Relaxed structures: Pbcn Mo2C(101) on P42/nmc HfO2(101)

1 cell of Mo2C(101) on 2 of HfO2(101), with [010] along [10-1]; the film is strained by +3.6% and +1.4% in the plane and −1.9% along its normal. The learned potential PET-MAD placed the film on the substrate, for up to three pairs of terminations. DFT then relaxed up to 6 Å on each side of the interface, with the rest of the substrate held and the rest of the film rigid, and the same atoms of each slab alone.

The slab of P42/nmc HfO2(101) alone (28 Hf and 56 O atoms), relaxed in r2SCAN+rVV10:
84
Lattice="0 6.265 0 -7.1284 0 0 0 0 33.6" pbc="T T F"
O -5.362 5.683 7.149
O -1.798 5.683 7.149
O -3.564 2.238 7.352
O 0 2.238 7.352
Hf -5.352 1.302 7.983
Hf -1.788 1.302 7.983
Hf -7.116 4.524 8.08
Hf -3.552 4.524 8.08
O -5.343 3.644 8.664
O -1.779 3.644 8.664
O -3.57 0.114 8.909
O -0.006 0.114 8.909
O -5.35 1.509 10.051
O -1.786 1.509 10.051
O -7.126 4.261 10.314
O -3.562 4.261 10.314
Hf -5.347 3.38 10.909
Hf -1.783 3.38 10.909
Hf -7.127 0.277 10.953
Hf -3.563 0.277 10.953
O -5.346 5.679 11.537
O -1.782 5.679 11.537
O -3.564 2.149 11.804
O 0 2.149 11.804
O -5.346 3.565 12.994
O -1.782 3.565 12.994
O -3.564 0.022 13.278
O 0 0.022 13.278
Hf -3.564 2.3 13.868
Hf 0 2.3 13.868
Hf -5.346 5.433 13.868
Hf -1.782 5.433 13.868
O -5.346 1.446 14.459
O -1.782 1.446 14.459
O -3.564 4.168 14.743
O 0 4.168 14.743
O -5.346 5.593 15.925
O -1.782 5.593 15.925
O -3.564 2.05 16.209
O 0 2.05 16.209
Hf -5.346 1.196 16.8
Hf -1.782 1.196 16.8
Hf -3.564 4.328 16.8
Hf 0 4.328 16.8
O -5.346 3.474 17.39
O -1.782 3.474 17.39
O -3.564 6.196 17.675
O 0 6.196 17.675
O -5.346 1.356 18.856
O -1.782 1.356 18.856
O -3.564 4.077 19.14
O 0 4.077 19.14
Hf -3.564 0.091 19.731
Hf 0 0.091 19.731
Hf -5.346 3.223 19.731
Hf -1.782 3.223 19.731
O -5.346 5.502 20.322
O -1.782 5.502 20.322
O -3.564 1.959 20.606
O 0 1.959 20.606
O -5.346 3.371 21.798
O -1.782 3.371 21.798
O -3.565 6.118 22.068
O -0.001 6.118 22.068
Hf -5.347 5.248 22.647
Hf -1.783 5.248 22.647
Hf -3.565 2.143 22.69
Hf -0.001 2.143 22.69
O -5.347 1.259 23.291
O -1.783 1.259 23.291
O -3.565 4.021 23.54
O 0 4.021 23.54
O -5.347 5.404 24.693
O -1.783 5.404 24.693
O -3.565 1.896 24.931
O -0.001 1.896 24.931
Hf -5.347 1.008 25.512
Hf -1.783 1.008 25.512
Hf -3.565 4.225 25.608
Hf -0.001 4.225 25.608
O -5.347 3.284 26.242
O -1.783 3.284 26.242
O -3.566 6.111 26.434
O -0.002 6.111 26.434

The strained slab of Pbcn Mo2C(101) alone (14 C and 28 Mo atoms), relaxed in r2SCAN+rVV10:
42
Lattice="0 6.265 0 -7.1284 0 0 0 0 24" pbc="T T F"
C -0.223 4.282 6.581
Mo -1.486 5.925 6.73
C -3.806 2.83 6.881
Mo -1.766 2.869 6.908
Mo -5.817 2.981 7.229
Mo -6.046 5.805 7.379
Mo -3.723 4.523 8.231
Mo -3.718 1.304 8.285
C -5.804 1.327 8.523
C -2.207 6.014 8.563
Mo -0.781 1.375 8.796
Mo -0.763 4.388 8.829
Mo -5.649 2.861 9.998
Mo -5.63 5.99 9.972
C -4.177 4.45 10.243
C -0.611 2.847 10.321
Mo -2.72 2.869 10.575
Mo -2.7 5.971 10.576
Mo -0.486 1.302 11.734
Mo -0.472 4.45 11.704
C -2.585 1.321 11.999
C -6.143 6.003 12.001
Mo -4.683 1.321 12.259
Mo -4.699 4.451 12.297
Mo -2.426 2.851 13.439
Mo -2.415 6.003 13.415
C -4.541 2.857 13.674
C -1.001 4.439 13.732
Mo -6.63 2.894 13.976
Mo -6.687 5.998 14.005
Mo -4.394 4.408 15.135
Mo -4.387 1.392 15.21
C -6.496 1.332 15.449
C -2.944 6.031 15.423
Mo -1.455 1.32 15.652
Mo -1.432 4.516 15.76
Mo -6.218 5.842 16.614
Mo -6.45 3.002 16.729
C -1.373 2.847 17.069
Mo -3.409 2.868 17.125
Mo -3.64 5.921 17.263
C -4.935 4.319 17.382

The interface (14 C, 28 Hf, 28 Mo and 56 O atoms), relaxed in r2SCAN+rVV10:
126
Lattice="0 6.265 0 -7.1284 0 0 0 0 46.08" pbc="T T F"
O -5.362 5.683 7.031
O -1.798 5.683 7.031
O -3.564 2.238 7.235
O 0 2.238 7.235
Hf -5.352 1.302 7.865
Hf -1.788 1.302 7.865
Hf -7.116 4.524 7.962
Hf -3.552 4.524 7.962
O -5.343 3.644 8.546
O -1.779 3.644 8.546
O -3.57 0.114 8.791
O -0.006 0.114 8.791
O -5.35 1.509 9.933
O -1.786 1.509 9.933
O -7.126 4.261 10.196
O -3.562 4.261 10.196
Hf -7.127 0.277 10.835
Hf -3.563 0.277 10.835
Hf -5.347 3.38 10.791
Hf -1.783 3.38 10.791
O -5.346 5.679 11.419
O -1.782 5.679 11.419
O -3.564 2.149 11.686
O 0 2.149 11.686
O -5.346 3.565 12.876
O -1.782 3.565 12.876
O -3.564 0.022 13.16
O 0 0.022 13.16
Hf -3.564 2.3 13.751
Hf 0 2.3 13.751
Hf -5.346 5.433 13.751
Hf -1.782 5.433 13.751
O -5.346 1.446 14.341
O -1.782 1.446 14.341
O -3.564 4.168 14.626
O 0 4.168 14.626
O -5.346 5.593 15.807
O -1.782 5.593 15.807
O -3.564 2.05 16.091
O 0 2.05 16.091
Hf -5.346 1.196 16.682
Hf -1.782 1.196 16.682
Hf -3.564 4.328 16.682
Hf 0 4.328 16.682
O -5.346 3.474 17.272
O -1.782 3.474 17.272
O -3.564 6.196 17.557
O 0 6.196 17.557
O -5.346 1.356 18.738
O -1.782 1.356 18.738
O -3.564 4.077 19.022
O 0 4.077 19.022
Hf -3.564 0.091 19.613
Hf 0 0.091 19.613
Hf -5.346 3.223 19.613
Hf -1.782 3.223 19.613
O -5.346 5.502 20.204
O -1.782 5.502 20.204
O -3.564 1.959 20.488
O 0 1.959 20.488
O -5.381 3.361 21.684
O -1.679 3.434 21.652
O -7.102 6.069 21.97
O -3.618 6.106 21.991
Hf -0.092 2.156 22.527
Hf -5.366 5.203 22.508
Hf -3.598 2.033 22.569
Hf -1.768 5.283 22.647
O -1.794 1.183 22.973
O -5.45 1.403 23.284
O -3.432 3.927 23.355
O -0.083 3.961 23.583
O -5.131 5.489 24.465
O -1.785 5.427 24.829
O -3.534 1.75 24.858
O -0.197 1.756 25.129
Hf -3.601 4.171 25.349
Hf -5.413 1.02 25.414
Hf -0.224 4.003 25.662
O -5.401 3.284 25.818
Hf -1.952 1.025 25.931
O -2.02 3.149 26.253
O -3.813 5.994 26.468
O -6.645 5.804 26.565
Mo -5.137 4.704 27.632
Mo -2.784 2.928 28.424
Mo -2.889 5.966 28.397
C -1.401 4.512 28.502
C -4.911 2.905 28.564
Mo -7.114 6.017 28.809
Mo -7.012 3.039 29.049
Mo -4.73 1.452 30.002
Mo -4.685 4.466 30.113
C -6.856 1.289 30.233
C -3.272 6.082 30.376
Mo -1.844 1.394 30.55
Mo -1.826 4.487 30.615
Mo -6.734 2.866 31.738
Mo -6.734 6.035 31.728
C -1.704 2.877 32.061
C -5.304 4.475 32.09
Mo -3.82 2.895 32.324
Mo -3.826 6.025 32.353
Mo -1.573 1.331 33.503
Mo -1.56 4.479 33.473
C -3.673 1.351 33.768
C -0.102 6.032 33.77
Mo -5.77 1.35 34.028
Mo -5.787 4.48 34.065
Mo -3.51 6.018 35.148
Mo -3.532 2.846 35.237
C -5.637 2.903 35.485
C -2.095 4.446 35.479
Mo -0.591 2.917 35.757
Mo -0.649 6.024 35.763
Mo -5.448 1.331 36.948
Mo -5.407 4.55 36.94
C -0.444 1.302 37.21
C -3.996 6.069 37.268
Mo -2.567 1.293 37.367
Mo -2.509 4.574 37.476
Mo -0.199 5.782 38.368
Mo -0.493 2.926 38.466
Mo -4.575 2.946 38.77
C -2.529 2.85 38.779
C -6.084 4.298 39.012

The strained slab of Pbcn Mo2C(101) alone (14 C and 28 Mo atoms), relaxed in r2SCAN+rVV10:
42
Lattice="0 6.265 0 -7.1284 0 0 0 0 25.6" pbc="T T F"
Mo -4.993 4.835 7.076
C -1.33 4.394 7.805
C -4.917 2.954 7.902
Mo -2.796 5.85 7.9
Mo -2.792 2.94 8.1
Mo -6.967 3.053 8.483
Mo -7.022 5.799 8.521
Mo -4.745 1.39 9.376
Mo -4.737 4.513 9.539
C -6.834 1.322 9.725
C -3.255 6.072 9.824
Mo -1.82 1.414 9.978
Mo -1.821 4.458 10.098
Mo -6.708 2.869 11.226
Mo -6.68 6.045 11.195
C -1.675 2.863 11.526
C -5.266 4.47 11.558
Mo -3.78 2.897 11.799
Mo -3.802 6.018 11.815
Mo -1.532 4.478 12.944
Mo -1.546 1.33 12.973
C -3.646 1.349 13.239
C -0.075 6.03 13.241
Mo -5.743 1.348 13.499
Mo -5.76 4.478 13.536
Mo -3.483 6.017 14.618
Mo -3.505 2.844 14.707
C -2.068 4.444 14.95
C -5.609 2.901 14.956
Mo -0.564 2.916 15.228
Mo -0.622 6.022 15.234
Mo -5.421 1.329 16.419
Mo -5.38 4.548 16.411
C -0.417 1.3 16.681
C -3.969 6.067 16.739
Mo -2.54 1.292 16.838
Mo -2.482 4.572 16.947
Mo -0.172 5.781 17.839
Mo -0.466 2.924 17.936
C -2.502 2.849 18.249
Mo -4.548 2.945 18.241
C -6.057 4.296 18.483

The interface (14 C, 28 Hf, 28 Mo and 56 O atoms), relaxed in r2SCAN+rVV10:
126
Lattice="0 6.265 0 -7.1284 0 0 0 0 46.08" pbc="T T F"
O -5.362 5.683 6.905
O -1.798 5.683 6.905
O -3.564 2.238 7.109
O 0 2.238 7.109
Hf -5.352 1.302 7.739
Hf -1.788 1.302 7.739
Hf -7.116 4.524 7.836
Hf -3.552 4.524 7.836
O -5.343 3.644 8.421
O -1.779 3.644 8.421
O -3.57 0.114 8.665
O -0.006 0.114 8.665
O -5.35 1.509 9.807
O -1.786 1.509 9.807
O -7.126 4.261 10.07
O -3.562 4.261 10.07
Hf -7.127 0.277 10.709
Hf -3.563 0.277 10.709
Hf -5.347 3.38 10.665
Hf -1.783 3.38 10.665
O -5.346 5.679 11.293
O -1.782 5.679 11.293
O -3.564 2.149 11.56
O 0 2.149 11.56
O -5.346 3.565 12.75
O -1.782 3.565 12.75
O -3.564 0.022 13.034
O 0 0.022 13.034
Hf -3.564 2.3 13.624
Hf 0 2.3 13.624
Hf -5.346 5.433 13.624
Hf -1.782 5.433 13.624
O -5.346 1.446 14.215
O -1.782 1.446 14.215
O -3.564 4.168 14.499
O 0 4.168 14.499
O -5.346 5.593 15.681
O -1.782 5.593 15.681
O -3.564 2.05 15.965
O 0 2.05 15.965
Hf -5.346 1.196 16.556
Hf -1.782 1.196 16.556
Hf -3.564 4.328 16.556
Hf 0 4.328 16.556
O -5.346 3.474 17.146
O -1.782 3.474 17.146
O -3.564 6.196 17.431
O 0 6.196 17.431
O -5.346 1.356 18.612
O -1.782 1.356 18.612
O -3.564 4.077 18.896
O 0 4.077 18.896
Hf -3.564 0.091 19.487
Hf 0 0.091 19.487
Hf -5.346 3.223 19.487
Hf -1.782 3.223 19.487
O -5.346 5.502 20.078
O -1.782 5.502 20.078
O -3.564 1.959 20.362
O 0 1.959 20.362
O -5.322 3.408 21.527
O -1.794 3.372 21.562
O -3.54 6.086 21.849
O -0.029 6.097 21.847
Hf -7.118 2.071 22.42
Hf -3.593 2.085 22.407
Hf -1.782 5.232 22.397
Hf -5.349 5.274 22.492
O -5.346 1.209 22.884
O -1.796 1.325 23.128
O -7.032 3.941 23.293
O -3.659 3.938 23.35
O -1.761 5.349 24.393
O -5.407 5.495 24.595
O -7.075 1.806 24.845
O -3.631 1.798 24.91
Hf -3.526 3.985 25.349
Hf -7.052 4.13 25.299
Hf -1.791 0.921 25.415
Hf -5.419 1.003 25.73
O -5.324 3.266 26.068
O -1.674 3.351 26.078
O -3.373 5.841 26.216
O -0.27 5.906 26.305
C -2.087 1.486 27.796
C -5.516 0.265 27.983
Mo -3.517 0.105 28.102
Mo -0.406 0.269 28.329
Mo -0.841 2.994 28.291
Mo -5.529 1.913 29.366
Mo -5.48 4.889 29.441
C -0.481 4.819 29.486
C -4.045 3.346 29.55
Mo -2.551 1.877 29.874
Mo -2.58 4.815 29.885
Mo -0.238 3.383 31.029
Mo -0.269 0.11 31.095
C -2.359 0.166 31.327
C -5.948 1.736 31.322
Mo -4.457 0.136 31.573
Mo -4.482 3.261 31.67
Mo -2.214 1.774 32.723
Mo -2.232 4.89 32.783
C -0.761 3.319 33.053
C -4.332 4.903 33.051
Mo -6.446 1.767 33.349
Mo -6.429 4.902 33.311
Mo -4.188 0.19 34.476
Mo -4.156 3.32 34.464
C -6.303 0.172 34.749
C -2.71 1.756 34.724
Mo -1.273 0.166 35.055
Mo -1.303 3.33 35.076
Mo -6.159 1.764 36.163
Mo -6.158 4.999 36.293
C -4.716 3.388 36.445
C -1.146 4.877 36.576
Mo -3.257 1.766 36.71
Mo -3.249 4.98 36.831
Mo -1.017 0.324 37.792
Mo -0.961 3.136 37.804
Mo -5.177 0.239 38.209
C -3.051 0.177 38.348
C -6.641 1.725 38.377
Mo -5.153 3.142 38.371
Mo -2.968 2.023 39.175

The strained slab of Pbcn Mo2C(101) alone (14 C and 28 Mo atoms), relaxed in r2SCAN+rVV10:
42
Lattice="0 6.265 0 -7.1284 0 0 0 0 25.6" pbc="T T F"
C -1.882 1.66 7.091
C -5.525 0.229 7.331
Mo -3.467 0.356 7.399
Mo -0.417 0.286 7.648
Mo -0.682 3.179 7.737
Mo -5.535 1.962 8.643
Mo -5.48 4.956 8.728
C -4.041 3.436 8.876
C -0.482 4.962 8.895
Mo -2.618 1.914 9.12
Mo -2.597 4.957 9.161
Mo -0.261 3.439 10.348
Mo -0.306 0.249 10.377
C -2.409 0.278 10.626
C -5.967 1.839 10.629
Mo -4.489 0.269 10.919
Mo -4.501 3.364 10.975
Mo -2.259 1.878 12.047
Mo -2.268 4.997 12.097
C -0.795 3.426 12.367
C -4.366 5.01 12.365
Mo -6.464 5.009 12.625
Mo -6.48 1.874 12.663
Mo -4.223 0.297 13.791
Mo -4.19 3.426 13.779
C -2.744 1.863 14.038
C -6.337 0.279 14.063
Mo -1.307 0.273 14.369
Mo -1.337 3.437 14.39
Mo -6.193 1.871 15.477
Mo -6.192 5.106 15.607
C -4.75 3.495 15.759
C -1.18 4.984 15.891
Mo -3.291 1.872 16.024
Mo -3.283 5.086 16.145
Mo -1.051 0.43 17.107
Mo -0.995 3.243 17.118
Mo -5.211 0.345 17.524
C -3.085 0.284 17.662
C -6.675 1.831 17.691
Mo -5.187 3.248 17.685
Mo -3.002 2.13 18.489
